Relaxed crystal structures

Tl3CoCl5 (I4/mcm), relaxed in PBE:
{"group": "I4/mcm", "cell": {"a": 8.625, "c": 14.538}, "sites": [["Tl", "4a", 0, 0, 0.25], ["Tl", "8h", 0.1663, 0.6663, 0], ["Co", "4b", 0, 0.5, 0.25], ["Cl", "4c", 0, 0, 0], ["Cl", "16l", 0.1464, 0.6464, 0.3445]]}

BaLa2MnTe5 (I4/mcm), relaxed in PBE:
{"group": "I4/mcm", "cell": {"a": 8.856, "c": 15.448}, "sites": [["Ba", "4a", 0, 0, 0.25], ["La", "8h", 0.1544, 0.6544, 0], ["Mn", "4b", 0, 0.5, 0.25], ["Te", "4c", 0, 0, 0], ["Te", "16l", 0.1558, 0.6558, 0.3639]]}

Ba3FeTe4Br (I4/mcm), relaxed in PBE:
{"group": "I4/mcm", "cell": {"a": 9.157, "c": 15.479}, "sites": [["Ba", "4a", 0, 0, 0.25], ["Ba", "8h", 0.1522, 0.6522, 0], ["Fe", "4b", 0, 0.5, 0.25], ["Br", "4c", 0, 0, 0], ["Te", "16l", 0.1562, 0.6562, 0.3517]]}

BaCa2FeTe4I (I4/mcm), relaxed in PBE:
{"group": "I4/mcm", "cell": {"a": 8.916, "c": 14.714}, "sites": [["Ba", "4a", 0, 0, 0.25], ["Ca", "8h", 0.1448, 0.6448, 0], ["Fe", "4b", 0, 0.5, 0.25], ["I", "4c", 0, 0, 0], ["Te", "16l", 0.1566, 0.6566, 0.3613]]}

RbLa2FeTe5 (I4/mcm), relaxed in PBE:
{"group": "I4/mcm", "cell": {"a": 8.97, "c": 15.225}, "sites": [["Rb", "4a", 0, 0, 0.25], ["La", "8h", 0.1563, 0.6563, 0], ["Fe", "4b", 0, 0.5, 0.25], ["Te", "4c", 0, 0, 0], ["Te", "16l", 0.1478, 0.6478, 0.3653]]}

K3MnTe4Br (I4/mcm), relaxed in PBE:
{"group": "I4/mcm", "cell": {"a": 11.176, "c": 11.925}, "sites": [["K", "4a", 0, 0, 0.25], ["K", "8h", 0.1665, 0.6665, 0], ["Mn", "4b", 0, 0.5, 0.25], ["Br", "4c", 0, 0, 0], ["Te", "16l", 0.1305, 0.6305, 0.3761]]}

BaMg2FeTe4I (I4/mcm), relaxed in PBE:
{"group": "I4/mcm", "cell": {"a": 8.705, "c": 14.35}, "sites": [["Ba", "4a", 0, 0, 0.25], ["Mg", "8h", 0.135, 0.635, 0], ["Fe", "4b", 0, 0.5, 0.25], ["I", "4c", 0, 0, 0], ["Te", "16l", 0.1562, 0.6562, 0.3682]]}

BaMg2FeTe4Br (I4/mcm), relaxed in PBE:
{"group": "I4/mcm", "cell": {"a": 8.637, "c": 14.013}, "sites": [["Ba", "4a", 0, 0, 0.25], ["Mg", "8h", 0.1375, 0.6375, 0], ["Fe", "4b", 0, 0.5, 0.25], ["Br", "4c", 0, 0, 0], ["Te", "16l", 0.1585, 0.6585, 0.3691]]}

BaCa2FeTe4Br (I4/mcm), relaxed in PBE:
{"group": "I4/mcm", "cell": {"a": 8.814, "c": 14.602}, "sites": [["Ba", "4a", 0, 0, 0.25], ["Ca", "8h", 0.1466, 0.6466, 0], ["Fe", "4b", 0, 0.5, 0.25], ["Br", "4c", 0, 0, 0], ["Te", "16l", 0.1577, 0.6577, 0.3619]]}

SrCa2FeTe4Cl (I4/mcm), relaxed in PBE:
{"group": "I4/mcm", "cell": {"a": 8.495, "c": 14.97}, "sites": [["Sr", "4a", 0, 0, 0.25], ["Ca", "8h", 0.1493, 0.6493, 0], ["Fe", "4b", 0, 0.5, 0.25], ["Cl", "4c", 0, 0, 0], ["Te", "16l", 0.1622, 0.6622, 0.3597]]}
